Relaxed point defects in InGa3N4 (Pmc21)

Each is one defect in a periodic cell, named by the atoms that it adds and removes. Nearby atoms may have rearranged, and its site needn't be the most stable one. Unless it was free, the lattice is the bulk crystal's, which may come from another functional.

Ga in place of one N atom (Ga37In12N47, charge +4), loosely relaxed in r2SCAN:
96
Lattice="0 0 -10.6359 9.7755 0 -5.318 0 -11.3755 0" pbc="T T T"
N 8.142 -6.647 -13.985
N 6.512 -3.962 -14.014
N 8.277 -0.796 -14.042
N 6.539 -9.415 -13.799
N 9.765 -9.4 -13.759
Ga 4.939 -10.376 -13.263
Ga 8.146 -10.387 -13.273
Ga 6.521 -7.525 -13.294
Ga 9.743 -7.491 -13.272
Ga 4.911 -4.839 -13.297
Ga 8.138 -4.807 -13.32
In 6.622 -1.946 -13.336
N 8.163 -10.563 -11.367
N 3.248 -7.305 -11.353
N 4.906 -10.56 -11.345
N 6.501 -7.399 -11.333
N 9.762 -7.419 -11.315
N 1.609 -4.699 -11.324
N 4.874 -4.676 -11.325
N 8.133 -4.72 -11.35
N 6.534 -1.971 -11.177
N 1.738 -10.677 -11.114
N 3.2 -1.897 -11.105
In 3.368 -9.264 -10.721
Ga 9.769 -3.896 -10.689
Ga 4.971 -0.988 -10.738
Ga 8.125 -0.956 -10.674
In 0.014 -9.458 -10.59
In 6.549 -9.42 -10.619
Ga 8.132 -6.552 -10.644
Ga 1.596 -6.535 -10.637
Ga 4.904 -6.509 -10.645
Ga 6.519 -3.857 -10.65
Ga 3.233 -3.847 -10.632
In 9.739 -9.417 -10.549
Ga 2.66 -0.325 -9.513
N 4.593 -0.758 -8.785
N 7.991 -0.769 -8.756
N 1.612 -6.683 -8.665
N 4.873 -6.693 -8.673
N 8.127 -6.694 -8.668
N 9.748 -4.059 -8.73
N 3.246 -4.011 -8.675
N 6.49 -3.963 -8.683
N 0.012 -3.928 -8.681
N 3.216 -9.501 -8.524
N 6.503 -9.436 -8.468
In 9.514 -2.069 -8.173
Ga 3.243 -7.5 -7.967
Ga 6.509 -7.545 -7.966
Ga 1.604 -4.856 -7.994
Ga 4.889 -4.86 -7.984
Ga 8.11 -4.866 -7.988
In 0.152 -1.887 -8.003
In 6.387 -1.93 -8.004
Ga 4.899 -10.368 -7.926
Ga 8.129 -10.4 -7.934
Ga 9.763 -7.523 -7.95
Ga 1.561 -10.149 -7.733
In 3.192 -2.142 -7.733
N 4.889 -10.584 -6.034
N 8.181 -10.59 -6.031
N 3.249 -7.436 -6.014
N 6.511 -7.425 -6.013
N 1.631 -4.737 -6.025
N 4.871 -4.727 -6.017
N 8.125 -4.744 -6.017
N 9.644 -2.04 -5.97
N 1.633 -10.584 -5.907
N 6.483 -1.958 -5.851
N 0.016 -1.95 -5.796
N 3.238 -1.966 -5.645
In 6.542 -9.447 -5.312
Ga 1.613 -6.572 -5.32
Ga 4.896 -6.569 -5.331
Ga 8.133 -6.573 -5.322
Ga 3.249 -3.932 -5.273
Ga 6.505 -3.864 -5.34
Ga 9.741 -3.88 -5.334
Ga 4.918 -0.962 -5.273
Ga 8.128 -0.991 -5.337
In 3.307 -9.429 -5.241
Ga 1.595 -0.995 -5.173
N 4.895 -6.664 -3.359
N 4.961 -0.778 -3.358
N 1.612 -6.673 -3.349
N 3.25 -4.026 -3.329
N 0.013 -9.442 -3.078
N 3.277 -9.409 -3.082
N 1.576 -0.854 -3.115
In 3.392 -2.011 -2.775
Ga 3.258 -7.471 -2.677
Ga 1.601 -4.841 -2.657
Ga 1.66 -10.328 -2.629
Ga 1.465 -1.149 -0.949
N 0.002 -7.436 -0.674

Ga in place of one N atom (Ga37In12N47, charge -2), loosely relaxed in r2SCAN:
96
Lattice="0 0 -10.6359 9.7755 0 -5.318 0 -11.3755 0" pbc="T T T"
N 8.11 -0.662 -14.079
N 8.066 -6.756 -13.992
N 6.375 -4.011 -14.001
Ga 9.766 -3.908 -14
N 6.451 -9.43 -13.796
In 6.605 -1.976 -13.351
Ga 4.876 -10.452 -13.282
Ga 8.117 -10.316 -13.296
Ga 6.456 -7.569 -13.301
Ga 7.957 -4.908 -13.219
N 1.681 -4.773 -11.464
N 1.626 -10.568 -11.38
N 4.874 -10.624 -11.363
N 8.134 -10.578 -11.382
N 6.497 -7.457 -11.336
N 3.267 -7.443 -11.33
N 4.872 -4.749 -11.328
N 8.065 -4.79 -11.227
N 6.503 -1.98 -11.176
N 3.239 -1.993 -11.115
N 9.774 -1.917 -10.974
Ga 9.772 -3.884 -10.75
Ga 1.587 -0.995 -10.662
In 0.001 -9.452 -10.614
In 3.258 -9.474 -10.623
In 6.492 -9.481 -10.624
Ga 4.889 -6.578 -10.642
Ga 8.131 -6.617 -10.633
Ga 1.635 -6.55 -10.647
Ga 3.232 -3.895 -10.638
Ga 6.48 -3.854 -10.628
Ga 4.876 -1.025 -10.617
Ga 8.094 -0.978 -10.621
N 1.668 -0.66 -8.765
N 1.708 -6.746 -8.675
N 4.931 -6.676 -8.666
N 8.147 -6.724 -8.672
N 3.399 -4.012 -8.682
N 6.542 -3.956 -8.685
N 9.774 -4.015 -8.744
N 4.872 -0.844 -8.7
N 8.08 -0.774 -8.719
N 0.001 -9.372 -8.467
N 3.323 -9.424 -8.48
N 6.513 -9.444 -8.476
In 9.774 -1.926 -8.181
Ga 8.146 -4.856 -8.072
Ga 4.899 -10.448 -7.962
Ga 8.148 -10.397 -7.962
Ga 1.659 -10.316 -7.98
Ga 3.321 -7.566 -7.982
Ga 6.527 -7.567 -7.966
Ga 9.774 -7.555 -7.965
Ga 0 -7.472 -7.996
Ga 4.971 -4.841 -7.981
In 3.171 -1.973 -8.034
Ga 1.822 -4.904 -7.907
In 6.505 -1.95 -7.941
In 0.003 -1.661 -7.858
N 1.641 -10.578 -6.066
N 8.151 -10.571 -6.057
N 8.099 -4.769 -6.133
N 4.901 -10.622 -6.044
N 3.28 -7.454 -6.018
N 0 -7.425 -6.024
N 6.512 -7.443 -6.01
N 4.906 -4.748 -6.011
N 1.705 -4.788 -5.921
N 3.272 -1.982 -5.861
N 6.54 -1.991 -5.796
In 0 -9.464 -5.332
In 3.282 -9.479 -5.308
In 6.518 -9.473 -5.303
Ga 1.644 -6.617 -5.318
Ga 4.892 -6.578 -5.323
Ga 8.144 -6.55 -5.324
Ga 3.295 -3.855 -5.315
Ga 6.546 -3.892 -5.316
Ga 1.681 -0.98 -5.307
Ga 4.899 -1.026 -5.302
Ga 8.193 -0.998 -5.34
N 1.626 -6.726 -3.356
N 3.234 -3.957 -3.373
N 1.693 -0.775 -3.404
N 4.902 -0.849 -3.385
N 4.844 -6.677 -3.347
N 0 -9.434 -3.178
N 3.263 -9.445 -3.161
Ga 1.63 -4.857 -2.764
Ga 3.249 -7.568 -2.651
Ga 4.808 -4.839 -2.663
Ga 1.628 -10.398 -2.649
In 3.267 -1.952 -2.625
N 0.002 -7.422 -0.687
N 0.002 -1.897 -0.73
Ga 0.008 -3.822 -0.266

Ga in place of one N atom (Ga37In12N47, charge +3, atomic moments summing to 0.7 μB), loosely relaxed in r2SCAN:
96
Lattice="0 0 -10.6359 9.7755 0 -5.318 0 -11.3755 0" pbc="T T T"
N 8.146 -6.657 -13.986
N 6.512 -3.963 -14.001
N 9.768 -3.962 -14.003
N 8.304 -0.817 -14.032
N 6.546 -9.425 -13.797
Ga 4.927 -10.368 -13.259
Ga 8.167 -10.398 -13.287
Ga 6.529 -7.532 -13.295
Ga 9.76 -7.499 -13.28
Ga 4.915 -4.84 -13.279
Ga 8.137 -4.819 -13.315
In 6.637 -1.947 -13.321
N 8.153 -10.568 -11.377
N 3.254 -7.342 -11.351
N 1.697 -10.596 -11.276
N 4.894 -10.549 -11.338
N 6.504 -7.399 -11.335
N 9.769 -7.413 -11.321
N 1.61 -4.705 -11.312
N 4.873 -4.677 -11.312
N 8.127 -4.723 -11.341
N 6.509 -1.967 -11.163
N 9.764 -1.957 -11.06
N 3.16 -1.88 -11.083
Ga 9.766 -3.9 -10.679
Ga 4.945 -0.973 -10.712
Ga 8.105 -0.954 -10.662
In 0.004 -9.446 -10.605
In 6.549 -9.419 -10.622
In 9.759 -9.432 -10.611
In 3.336 -9.301 -10.643
Ga 8.134 -6.558 -10.643
Ga 1.608 -6.548 -10.64
Ga 4.897 -6.521 -10.642
Ga 6.517 -3.851 -10.637
Ga 3.229 -3.845 -10.619
Ga 2.584 -0.46 -9.523
N 1.618 -6.674 -8.668
N 4.897 -6.665 -8.671
N 8.125 -6.686 -8.668
N 9.753 -4.068 -8.72
N 3.267 -4.041 -8.673
N 6.508 -3.945 -8.671
N 4.563 -0.781 -8.749
N 7.971 -0.766 -8.744
N 0.002 -9.395 -8.457
N 3.283 -9.353 -8.464
N 6.506 -9.434 -8.472
N 9.774 -9.429 -8.456
In 9.5 -2.072 -8.192
Ga 3.263 -7.458 -7.952
Ga 6.508 -7.545 -7.969
Ga 9.761 -7.523 -7.967
Ga 1.603 -4.855 -7.999
Ga 8.113 -4.863 -7.977
Ga 4.909 -4.849 -7.98
In 0.181 -1.926 -7.967
In 6.358 -1.916 -7.981
Ga 4.885 -10.361 -7.936
Ga 8.132 -10.392 -7.945
Ga 1.628 -10.191 -7.856
In 3.147 -2.197 -7.668
N 1.641 -10.609 -5.987
N 4.895 -10.591 -6.038
N 8.175 -10.59 -6.036
N 3.255 -7.404 -5.997
N 6.512 -7.426 -6.012
N 1.633 -4.729 -6.02
N 4.881 -4.726 -6.005
N 8.125 -4.742 -6.008
N 9.649 -2.035 -5.99
N 6.49 -1.956 -5.828
N 3.255 -1.978 -5.58
In 3.293 -9.425 -5.298
In 6.538 -9.448 -5.311
Ga 1.617 -6.567 -5.312
Ga 4.903 -6.568 -5.317
Ga 8.137 -6.574 -5.323
Ga 3.256 -3.942 -5.251
Ga 6.509 -3.858 -5.328
Ga 9.744 -3.871 -5.331
Ga 4.922 -0.958 -5.257
Ga 8.143 -0.994 -5.33
Ga 1.594 -0.991 -5.18
N 1.618 -6.673 -3.341
N 4.904 -6.662 -3.345
N 3.252 -4.034 -3.305
N 4.972 -0.779 -3.337
N 3.289 -9.406 -3.143
N 1.569 -0.843 -3.133
In 3.386 -2.009 -2.792
Ga 1.656 -10.287 -2.653
Ga 3.267 -7.493 -2.675
Ga 1.603 -4.846 -2.641
Ga 1.438 -1.09 -1.015
N 0 -7.426 -0.688

Ga in place of one N atom (Ga37In12N47, charge -1, atomic moments summing to 0.7 μB), loosely relaxed in r2SCAN:
96
Lattice="0 0 -10.6359 9.7755 0 -5.318 0 -11.3755 0" pbc="T T T"
N 8.113 -0.678 -14.064
N 8.085 -6.714 -13.994
N 6.351 -3.987 -14.015
N 6.466 -9.42 -13.801
Ga 4.879 -10.438 -13.284
Ga 8.12 -10.32 -13.291
Ga 6.464 -7.56 -13.304
Ga 7.891 -4.884 -13.251
In 6.578 -1.953 -13.342
In 9.762 -1.64 -13.107
N 1.689 -4.777 -11.454
N 1.623 -10.584 -11.365
N 4.881 -10.618 -11.367
N 8.139 -10.581 -11.376
N 3.267 -7.446 -11.334
N 6.503 -7.449 -11.344
N 4.879 -4.751 -11.341
N 8.092 -4.776 -11.276
N 6.51 -1.975 -11.171
N 3.243 -1.989 -11.118
Ga 1.641 -6.561 -10.651
Ga 8.138 -6.614 -10.651
In 0 -9.454 -10.617
In 3.259 -9.478 -10.628
In 6.499 -9.475 -10.626
Ga 4.89 -6.581 -10.648
Ga 3.25 -3.885 -10.647
Ga 6.488 -3.851 -10.646
Ga 1.593 -1.005 -10.645
Ga 4.88 -1.018 -10.62
Ga 8.096 -0.973 -10.597
N 1.701 -6.721 -8.675
N 4.928 -6.681 -8.672
N 8.149 -6.723 -8.688
N 3.419 -3.992 -8.693
N 6.548 -3.961 -8.704
N 9.773 -4.016 -8.727
Ga 0.001 -3.892 -8.688
N 4.877 -0.834 -8.706
N 8.094 -0.783 -8.695
N 1.649 -0.697 -8.741
N 0.002 -9.375 -8.468
N 3.309 -9.429 -8.483
N 6.516 -9.446 -8.478
Ga 8.139 -4.867 -8.083
Ga 4.899 -10.441 -7.964
Ga 8.149 -10.398 -7.956
Ga 1.655 -10.332 -7.974
Ga 3.315 -7.567 -7.986
Ga 6.529 -7.57 -7.974
Ga 0.007 -7.48 -7.994
Ga 4.979 -4.846 -7.99
In 3.196 -1.96 -8.019
Ga 1.868 -4.884 -7.927
In 6.503 -1.953 -7.948
N 1.638 -10.585 -6.058
N 8.155 -10.584 -6.051
N 8.081 -4.78 -6.141
N 4.896 -10.619 -6.048
N 3.278 -7.453 -6.024
N 0.004 -7.426 -6.029
N 6.513 -7.449 -6.014
N 4.899 -4.751 -6.022
N 1.692 -4.779 -5.945
N 3.267 -1.979 -5.851
N 6.535 -1.989 -5.802
Ga 9.767 -3.9 -5.628
N 0.001 -1.918 -5.635
Ga 0.006 -3.873 -5.403
In 0.002 -9.463 -5.323
In 3.277 -9.478 -5.308
In 6.518 -9.481 -5.31
Ga 1.645 -6.614 -5.329
Ga 4.891 -6.582 -5.331
Ga 8.139 -6.562 -5.337
Ga 3.29 -3.854 -5.323
Ga 6.526 -3.884 -5.333
Ga 1.681 -0.977 -5.278
Ga 4.896 -1.02 -5.306
Ga 8.182 -1.003 -5.326
N 1.629 -6.722 -3.365
N 4.85 -6.677 -3.355
N 3.224 -3.958 -3.381
N 1.678 -0.783 -3.376
N 4.893 -0.833 -3.391
N 0.002 -9.436 -3.17
N 3.261 -9.445 -3.16
Ga 1.632 -4.865 -2.763
In -0.001 -1.934 -2.812
Ga 0.002 -7.556 -2.657
Ga 3.252 -7.569 -2.656
Ga 4.792 -4.843 -2.673
Ga 1.629 -10.398 -2.636
In 3.272 -1.95 -2.628
N 0.002 -7.419 -0.692
N -0.001 -1.953 -0.651

In in place of one N atom (Ga36In13N47, charge +2), loosely relaxed in r2SCAN:
96
Lattice="0 0 -10.6359 9.7755 0 -5.318 0 -11.3755 0" pbc="T T T"
N 8.093 -6.649 -13.995
N 9.725 -4.088 -14.009
N 6.496 -3.927 -13.988
N 8.423 -0.824 -14.013
N 6.525 -9.435 -13.792
N 9.71 -9.27 -13.756
Ga 4.897 -10.38 -13.266
Ga 8.158 -10.366 -13.263
Ga 6.511 -7.547 -13.291
Ga 9.733 -7.412 -13.273
Ga 4.905 -4.848 -13.299
Ga 8.081 -4.847 -13.31
In 6.651 -1.9 -13.283
N 1.615 -10.481 -11.457
N 4.858 -10.579 -11.352
N 8.126 -10.585 -11.362
N 3.255 -7.403 -11.334
N 6.508 -7.417 -11.333
N 9.763 -7.366 -11.315
N 1.631 -4.708 -11.312
N 4.893 -4.719 -11.334
N 8.13 -4.709 -11.326
N 3.32 -2.002 -11.327
N 6.497 -1.943 -11.131
N 9.74 -1.978 -10.835
In 9.723 -9.404 -10.651
Ga 3.264 -3.846 -10.659
In 3.253 -9.427 -10.613
In 6.492 -9.444 -10.625
Ga 4.887 -6.551 -10.649
Ga 8.113 -6.553 -10.633
Ga 1.635 -6.547 -10.644
Ga 0.009 -3.845 -10.635
Ga 6.503 -3.838 -10.638
Ga 4.834 -0.987 -10.64
Ga 8.068 -0.943 -10.573
Ga 9.762 -3.958 -10.548
In 0.907 -0.568 -9.372
N 1.628 -6.664 -8.672
N 8.113 -6.656 -8.663
N 4.902 -6.64 -8.678
N 3.274 -3.986 -8.699
N 6.517 -3.941 -8.678
N 4.672 -0.829 -8.701
N 8.028 -0.763 -8.659
N 9.764 -4.047 -8.615
N 6.487 -9.428 -8.476
N 9.726 -9.385 -8.51
N 3.282 -9.331 -8.458
In 9.623 -2.001 -8.156
Ga 4.855 -10.402 -7.976
Ga 3.283 -7.456 -7.975
Ga 6.495 -7.537 -7.979
Ga 9.751 -7.493 -7.993
Ga 1.647 -4.846 -8.02
Ga 4.899 -4.811 -8.007
Ga 8.099 -4.838 -7.957
In 6.37 -1.919 -7.989
Ga 8.117 -10.365 -7.935
Ga 1.628 -10.089 -7.871
In 3.013 -1.977 -7.909
In 0.096 -2.288 -7.598
N 4.893 -10.571 -6.069
N 1.617 -10.573 -6
N 8.161 -10.556 -6.013
N 3.258 -7.381 -6.016
N 6.515 -7.404 -6.019
N 9.766 -7.36 -6.029
N 1.614 -4.714 -6.026
N 4.898 -4.713 -6.027
N 8.139 -4.687 -5.997
N 6.532 -1.955 -5.835
N 3.278 -1.956 -5.694
Ga 8.123 -0.98 -5.359
In 3.294 -9.412 -5.333
In 6.507 -9.429 -5.306
In 9.753 -9.347 -5.307
Ga 1.632 -6.556 -5.314
Ga 4.898 -6.548 -5.326
Ga 8.128 -6.532 -5.327
Ga 3.26 -3.9 -5.347
Ga 6.508 -3.838 -5.317
Ga 4.935 -0.947 -5.327
Ga 1.649 -0.973 -5.215
N 4.899 -6.67 -3.352
N 3.256 -4.071 -3.393
N 5.038 -0.756 -3.412
N 1.626 -6.672 -3.344
N 3.289 -9.394 -3.197
N 1.662 -0.816 -3.176
In 3.494 -2.058 -2.907
Ga 1.618 -10.225 -2.741
Ga 3.269 -7.512 -2.659
Ga 1.638 -4.851 -2.632
Ga 1.772 -1.001 -1.101
N 0.076 -1.908 -0.527

In in place of one N atom (Ga36In13N47, charge +4), loosely relaxed in r2SCAN:
96
Lattice="0 0 -10.6359 9.7755 0 -5.318 0 -11.3755 0" pbc="T T T"
In 9.762 -9.438 -15.931
N 8.13 -6.633 -13.992
N 6.51 -3.954 -14.013
N 8.28 -0.796 -14.041
N 6.53 -9.414 -13.795
N 9.745 -9.373 -13.775
Ga 8.14 -10.386 -13.279
Ga 6.52 -7.525 -13.296
Ga 9.728 -7.466 -13.283
Ga 4.922 -4.844 -13.29
Ga 8.137 -4.797 -13.324
In 6.628 -1.939 -13.324
Ga 4.931 -10.376 -13.247
N 8.152 -10.561 -11.375
N 8.134 -4.718 -11.354
N 4.886 -10.572 -11.328
N 6.503 -7.406 -11.336
N 9.76 -7.414 -11.324
N 3.246 -7.32 -11.349
N 1.608 -4.705 -11.325
N 4.882 -4.689 -11.323
N 1.677 -10.631 -11.223
N 6.528 -1.969 -11.167
N 3.205 -1.923 -11.156
In 3.331 -9.292 -10.722
Ga 4.902 -6.525 -10.65
Ga 3.237 -3.852 -10.654
Ga 6.521 -3.855 -10.651
Ga 9.772 -3.9 -10.694
Ga 4.946 -1 -10.707
Ga 8.122 -0.953 -10.678
In 6.53 -9.428 -10.621
Ga 8.127 -6.551 -10.648
Ga 1.597 -6.537 -10.638
In 9.704 -9.404 -10.533
In 2.432 -0.426 -9.384
N 8.021 -0.761 -8.763
N 1.612 -6.681 -8.666
N 4.881 -6.708 -8.68
N 8.124 -6.696 -8.673
N 9.754 -4.072 -8.737
N 3.262 -4.043 -8.694
N 6.503 -3.968 -8.684
N 0.014 -3.926 -8.686
N 4.658 -0.812 -8.735
N 3.205 -9.488 -8.508
N 6.494 -9.445 -8.471
N 9.769 -9.428 -8.4
In 9.527 -2.079 -8.201
Ga 6.512 -7.558 -7.968
Ga 3.25 -7.495 -7.971
Ga 9.76 -7.515 -7.952
Ga 1.607 -4.854 -8.002
Ga 4.915 -4.888 -7.999
Ga 8.116 -4.871 -7.989
In 0.147 -1.896 -7.987
In 6.44 -1.931 -7.998
Ga 4.895 -10.388 -7.927
Ga 8.123 -10.399 -7.932
Ga 1.536 -10.013 -7.662
In 3.378 -2.256 -7.649
N 4.879 -10.58 -6.034
N 8.158 -10.587 -6.03
N 3.25 -7.43 -6.017
N 6.51 -7.422 -6.017
N 9.77 -7.418 -5.996
N 1.634 -4.737 -6.031
N 4.874 -4.721 -6.026
N 8.128 -4.732 -6.02
N 9.664 -2.027 -5.992
N 1.621 -10.557 -5.878
N 0.02 -1.95 -5.794
N 6.498 -1.955 -5.844
N 3.254 -1.972 -5.598
In 6.529 -9.442 -5.307
Ga 1.612 -6.576 -5.324
Ga 4.897 -6.567 -5.333
Ga 8.129 -6.559 -5.329
Ga 6.509 -3.856 -5.338
Ga 9.749 -3.864 -5.342
Ga 8.147 -0.99 -5.336
Ga 4.944 -0.946 -5.26
In 3.315 -9.418 -5.227
Ga 3.246 -3.96 -5.249
Ga 1.601 -0.987 -5.186
N 1.613 -6.678 -3.352
N 4.896 -6.664 -3.361
N 4.977 -0.768 -3.352
N 3.255 -4.044 -3.318
N 3.279 -9.404 -3.082
N 1.59 -0.849 -3.141
In 3.416 -2.021 -2.808
Ga 3.26 -7.472 -2.672
Ga 1.603 -4.85 -2.654
Ga 1.645 -10.305 -2.642
Ga 1.482 -1.135 -1.052

In in place of one N atom (Ga36In13N47, charge -2), loosely relaxed in r2SCAN:
96
Lattice="0 0 -10.6359 9.7755 0 -5.318 0 -11.3755 0" pbc="T T T"
N 8.102 -0.625 -14.091
N 8.052 -6.771 -13.993
N 6.341 -4.023 -14.003
In 9.762 -3.798 -13.979
N 6.434 -9.427 -13.798
In 6.638 -1.989 -13.355
Ga 4.874 -10.467 -13.281
Ga 8.1 -10.288 -13.301
Ga 6.438 -7.578 -13.299
Ga 9.774 -7.463 -13.311
Ga 7.878 -4.954 -13.183
N 1.693 -4.786 -11.491
N 1.624 -10.563 -11.382
N 4.874 -10.633 -11.362
N 8.134 -10.58 -11.388
N 6.494 -7.465 -11.335
N 3.268 -7.449 -11.328
N 4.867 -4.754 -11.331
N 8.045 -4.808 -11.203
N 6.497 -1.984 -11.176
N 3.233 -1.997 -11.111
Ga 9.768 -3.887 -10.767
Ga 1.637 -6.553 -10.655
Ga 1.579 -0.993 -10.669
In -0.001 -9.455 -10.61
In 3.258 -9.481 -10.624
In 6.488 -9.488 -10.621
Ga 4.889 -6.581 -10.641
Ga 8.128 -6.632 -10.622
Ga 3.23 -3.899 -10.639
Ga 6.469 -3.854 -10.623
Ga 4.87 -1.033 -10.612
Ga 8.069 -0.975 -10.605
N 1.683 -0.613 -8.78
N 1.718 -6.752 -8.678
N 4.941 -6.676 -8.665
N 8.148 -6.741 -8.668
N 3.43 -4.02 -8.686
N 6.549 -3.951 -8.686
N 9.773 -4.023 -8.75
N 4.857 -0.855 -8.696
N 8.06 -0.765 -8.713
N 0.001 -9.359 -8.462
N 3.343 -9.415 -8.481
N 6.51 -9.449 -8.476
In 9.774 -1.911 -8.23
Ga 8.143 -4.869 -8.094
Ga 4.901 -10.461 -7.959
Ga 8.146 -10.395 -7.959
Ga 1.678 -10.28 -7.986
Ga 3.337 -7.568 -7.983
Ga 6.527 -7.576 -7.962
Ga 9.775 -7.566 -7.961
Ga 4.994 -4.842 -7.979
In 3.14 -1.983 -8.04
Ga 1.901 -4.942 -7.882
In 6.496 -1.95 -7.934
In 0.011 -1.485 -7.772
N 8.093 -4.78 -6.157
N 1.64 -10.58 -6.074
N 8.152 -10.567 -6.059
N 4.9 -10.632 -6.042
N 3.281 -7.459 -6.019
N 0 -7.425 -6.022
N 6.509 -7.448 -6.008
N 4.911 -4.752 -6.013
N 1.719 -4.8 -5.91
N 3.279 -1.986 -5.862
N 6.548 -1.998 -5.79
N 0 -1.901 -5.592
In 0 -9.467 -5.331
In 3.285 -9.484 -5.305
In 6.518 -9.481 -5.304
Ga 1.645 -6.627 -5.311
Ga 4.891 -6.579 -5.321
Ga 8.141 -6.552 -5.328
Ga 3.303 -3.855 -5.313
Ga 6.551 -3.899 -5.314
Ga 1.71 -0.975 -5.288
Ga 4.907 -1.035 -5.297
Ga 8.202 -0.999 -5.347
N 1.625 -6.742 -3.356
N 3.222 -3.953 -3.377
N 4.918 -0.863 -3.379
N 1.714 -0.765 -3.396
N 4.834 -6.68 -3.346
N 0 -9.441 -3.18
N 3.266 -9.45 -3.162
Ga 1.63 -4.87 -2.787
Ga 4.781 -4.843 -2.663
Ga 1.631 -10.394 -2.645
Ga 3.249 -7.577 -2.647
In 3.277 -1.954 -2.619
N 0.003 -1.878 -0.775
N 0.001 -7.424 -0.683
Ga 0.014 -3.821 -0.377

In in place of one N atom (Ga36In13N47, charge +3, atomic moments summing to 0.7 μB), loosely relaxed in r2SCAN:
96
Lattice="0 0 -10.6359 9.7755 0 -5.318 0 -11.3755 0" pbc="T T T"
In 9.767 -9.438 -15.925
N 8.128 -6.641 -13.99
N 6.509 -3.95 -14.003
N 9.77 -3.963 -14.008
N 8.324 -0.819 -14.026
N 6.536 -9.427 -13.793
N 9.744 -9.354 -13.771
Ga 8.159 -10.398 -13.286
Ga 6.526 -7.536 -13.294
Ga 9.738 -7.467 -13.282
Ga 4.925 -4.845 -13.279
Ga 8.133 -4.809 -13.323
In 6.643 -1.931 -13.317
Ga 4.919 -10.371 -13.248
N 8.143 -10.57 -11.379
N 1.661 -10.573 -11.33
N 4.876 -10.565 -11.327
N 6.507 -7.408 -11.335
N 9.764 -7.402 -11.323
N 3.252 -7.342 -11.345
N 1.612 -4.71 -11.317
N 4.883 -4.69 -11.317
N 8.131 -4.719 -11.348
N 6.507 -1.964 -11.16
N 3.183 -1.916 -11.158
N 9.77 -1.957 -11.06
In 3.309 -9.317 -10.66
Ga 9.77 -3.905 -10.678
Ga 4.921 -0.991 -10.692
Ga 8.102 -0.954 -10.663
In 6.527 -9.432 -10.621
In 9.723 -9.415 -10.592
Ga 8.129 -6.553 -10.644
Ga 1.605 -6.545 -10.637
Ga 4.901 -6.53 -10.646
Ga 3.237 -3.851 -10.642
Ga 6.519 -3.849 -10.642
In 2.37 -0.507 -9.4
N 1.616 -6.675 -8.666
N 4.908 -6.683 -8.677
N 8.124 -6.69 -8.669
N 3.283 -4.072 -8.693
N 9.758 -4.078 -8.722
N 6.515 -3.95 -8.676
N 4.615 -0.821 -8.716
N 7.993 -0.764 -8.748
N 3.269 -9.359 -8.464
N 6.498 -9.446 -8.471
N 9.755 -9.42 -8.453
In 9.513 -2.077 -8.215
Ga 6.513 -7.559 -7.968
Ga 3.271 -7.458 -7.961
Ga 9.759 -7.521 -7.962
Ga 1.607 -4.854 -8.009
Ga 4.929 -4.873 -7.996
Ga 8.114 -4.868 -7.982
In 6.391 -1.918 -7.98
Ga 4.878 -10.381 -7.937
Ga 8.126 -10.396 -7.938
In 0.194 -1.946 -7.942
Ga 1.583 -10.079 -7.775
In 3.245 -2.271 -7.626
N 4.886 -10.587 -6.038
N 8.164 -10.589 -6.03
N 3.257 -7.401 -6.003
N 6.515 -7.426 -6.013
N 9.771 -7.418 -6.004
N 1.636 -4.729 -6.026
N 4.885 -4.721 -6.016
N 8.13 -4.732 -6.015
N 9.679 -2.024 -6.003
N 1.627 -10.573 -5.939
N 6.512 -1.952 -5.827
N 3.27 -1.981 -5.553
In 6.53 -9.45 -5.306
In 3.304 -9.416 -5.278
Ga 1.617 -6.569 -5.315
Ga 4.906 -6.566 -5.321
Ga 8.135 -6.562 -5.326
Ga 6.515 -3.851 -5.329
Ga 9.754 -3.861 -5.339
Ga 8.17 -0.993 -5.325
Ga 4.947 -0.948 -5.256
Ga 3.257 -3.964 -5.237
Ga 1.6 -0.985 -5.197
N 1.617 -6.679 -3.344
N 4.904 -6.665 -3.349
N 3.256 -4.051 -3.305
N 4.985 -0.768 -3.343
N 1.581 -0.84 -3.158
N 3.286 -9.399 -3.133
In 3.409 -2.016 -2.826
Ga 1.64 -10.273 -2.678
Ga 3.267 -7.487 -2.668
Ga 1.605 -4.855 -2.64
Ga 1.472 -1.084 -1.096
